Relaxed surfaces of Mg4TiN4 (Cmcm)

Miller indices refer to the conventional cell with roughly a = 8.5 Å, b = 8.0 Å, c = 6.6 Å. A slab's termination, or an adsorbate's site, needn't be the most stable one. Unless it was free, the lattice is the bulk crystal's, which may come from another functional.

A (110) slab (16 Mg, 16 N and 4 Ti atoms), relaxed in r2SCAN with the first 16 atoms held:
36
Lattice="5.7754 0 0 0 6.5735 0 0 0 24.7701" pbc="T T F"
N 0.842 1.643 10.432
Ti 3.169 4.93 10.433
N 1.276 4.93 10.897
N 3.889 0.007 11.203
N 3.889 3.279 11.203
Mg 0.2 0 11.467
Mg 0.2 3.287 11.467
Mg 2.556 1.643 11.658
Mg 1.655 4.93 13.112
Mg 4.011 0 13.303
Mg 4.011 3.287 13.303
N 0.322 3.294 13.567
N 0.322 6.566 13.567
N 2.935 1.643 13.873
Ti 1.042 1.643 14.337
N 3.369 4.93 14.338
Mg 1.866 4.93 7.519
Mg 4.415 0.075 7.628
Mg 4.415 3.212 7.628
N 0.638 3.316 7.893
N 0.638 6.544 7.893
N 3.353 1.643 8.213
Ti 1.428 1.643 8.524
N 3.694 4.93 8.489
Mg 0.062 4.93 9.164
Mg 4.479 1.643 9.944
Mg 5.507 4.93 14.826
Mg 4.149 1.643 15.606
Ti 2.783 4.93 16.247
N 0.517 1.643 16.281
N 0.858 4.93 16.557
N 3.573 0.029 16.877
N 3.573 3.257 16.877
Mg 5.572 3.362 17.142
Mg 5.572 6.498 17.142
Mg 2.345 1.643 17.252

A (011) slab (40 Mg, 40 N and 10 Ti atoms), relaxed in r2SCAN:
90
Lattice="8.4397 0 0 0 10.2667 0 0 0 27.3235" pbc="T T F"
Mg 1.976 5.219 7.847
Mg 1.597 1.788 7.965
Mg 6.294 1.083 8.076
Mg 4.587 4.462 8.11
Mg 3.731 8.216 8.065
Ti 0.043 9.273 8.082
N 8.323 0.879 8.287
N 3.756 6.239 8.366
N 2.76 3.293 8.481
N 6.88 8.513 8.496
N 1.74 8.591 8.465
N 5.746 2.941 8.614
N 4.333 0.315 8.83
N 0.276 5.415 8.887
Ti 4.206 2.189 9.407
Mg 7.254 6.769 9.531
Mg 7.192 4.06 9.592
Mg 1.4 6.987 9.811
Mg 5.659 9.321 9.927
Mg 2.744 9.676 9.917
Mg 1.417 4.087 10.063
Ti 4.164 6.321 10.343
Mg 8.294 1.139 10.506
N 5.904 5.497 10.698
N 4.094 8.2 10.835
N 8.349 3.094 11.019
N 2.595 5.478 11.038
N 4.211 2.489 11.308
N 0.029 7.473 11.362
N 1.465 10.199 11.366
N 6.796 10.074 11.457
Ti 8.409 9.25 12.108
Mg 5.66 3.896 12.153
Mg 5.563 1.213 12.306
Mg 2.75 1.268 12.257
Mg 3.084 3.963 12.327
Mg 7.015 6.331 12.32
Mg 1.277 6.233 12.413
Mg 2.821 8.72 12.542
Mg 5.413 8.778 12.593
Ti 8.43 3.24 12.918
N 4.103 0.015 13.283
N 6.761 2.403 13.509
N 1.74 2.551 13.474
N 8.266 5.092 13.476
N 4.394 4.506 13.848
N 2.479 7.046 13.849
N 5.898 7.195 13.815
N 0.117 9.583 14.04
Ti 4.23 6.357 14.406
Mg 7.247 0.82 14.73
Mg 1.398 0.878 14.781
Mg 2.943 3.365 14.91
Mg 5.645 3.267 15.004
Mg 1.136 5.634 14.996
Mg 7.097 8.385 15.018
Mg 1.47 8.329 15.066
Ti 4.25 0.347 15.216
Mg 7 5.702 15.17
N 5.864 9.79 15.867
N 4.191 2.125 15.961
N 0.009 7.108 16.016
N 2.755 9.665 15.958
N 1.625 4.119 16.286
N 4.31 6.503 16.305
N 0.126 1.397 16.489
N 6.756 4.101 16.626
Mg 4.366 8.459 16.818
Ti 0.056 3.276 16.981
Mg 2.803 5.511 17.261
Mg 7 0.277 17.397
Mg 1.476 10.188 17.407
Mg 2.82 2.611 17.513
Mg 5.468 5.537 17.732
Mg 5.406 2.828 17.793
Ti 0.014 7.409 17.916
N 3.944 4.183 18.436
N 8.326 9.283 18.493
N 6.913 6.657 18.709
N 5.779 1.085 18.827
N 1.46 6.304 18.843
N 2.48 1.006 18.858
N 0.464 3.358 18.958
N 4.337 8.718 19.036
Ti 4.177 0.324 19.241
Mg 8.072 5.135 19.213
Mg 6.365 8.514 19.247
Mg 0.489 1.381 19.259
Mg 2.622 7.81 19.359
Mg 2.243 4.378 19.477

A (101) slab (32 Mg, 32 N and 8 Ti atoms), relaxed in r2SCAN with the first 30 atoms held:
72
Lattice="7.8863 0 0 0 10.6977 0 0 0 25.0721" pbc="T T F"
Mg 5.691 4.036 10.732
Mg 6.139 9.384 10.732
N 3.625 3.708 10.988
N 0.318 9.057 10.988
N 2.326 0.715 11.245
N 5.561 0.706 11.234
N 1.617 6.063 11.245
N 6.269 6.054 11.234
N 7.568 3.061 11.491
N 4.261 8.41 11.491
Mg 1.748 2.733 11.747
Mg 2.195 8.082 11.747
Mg 0 4.998 12.066
Mg 3.943 10.347 12.066
Ti 6.615 1.72 12.536
Ti 5.214 7.069 12.536
Mg 3.943 3.79 13.006
Mg 0 9.139 13.006
Mg 1.748 0.706 13.325
Mg 2.195 6.055 13.325
N 7.568 0.379 13.581
N 4.261 5.727 13.581
N 2.326 2.725 13.827
N 5.561 2.734 13.838
N 1.617 8.074 13.827
N 6.269 8.083 13.838
N 0.318 5.081 14.084
N 3.625 10.43 14.084
Mg 6.139 4.753 14.34
Mg 5.691 10.102 14.34
Mg 0.235 5.07 7.94
Mg 3.884 10.404 8.004
Mg 7.373 8.78 8.088
Mg 1.963 1.925 8.164
N 4.037 1.788 8.285
N 7.547 6.853 8.342
Ti 4.43 3.742 8.36
N 6.195 3.911 8.697
N 5.537 9.452 8.683
N 0.266 0.933 8.798
N 1.582 3.835 8.772
N 3.906 5.659 8.774
N 2.346 9.415 8.787
Mg 6.14 0.718 8.984
Mg 5.848 6.129 9.068
Mg 3.871 8.165 9.375
Mg 7.82 2.812 9.515
Ti 2.577 5 9.964
Ti 1.282 10.396 9.954
Mg 0.106 7.098 10.308
Mg 3.912 1.689 10.425
Mg 0.032 7.099 14.647
Mg 3.837 1.69 14.764
Ti 1.366 3.788 15.108
Ti 2.661 9.09 15.119
Mg 4.01 5.976 15.557
Mg 0.072 0.624 15.697
Mg 5.982 2.659 16.004
Mg 5.689 8.071 16.088
N 0.037 3.13 16.298
N 2.362 4.954 16.3
N 3.677 7.856 16.274
N 1.598 10.071 16.286
N 5.635 4.878 16.375
N 6.292 10.034 16.389
N 4.283 1.936 16.73
Ti 7.399 5.047 16.712
N 7.792 7.001 16.787
Mg 1.98 6.864 16.908
Mg 4.456 0.009 16.984
Mg 3.708 3.719 17.132
Mg 0.059 9.082 17.068
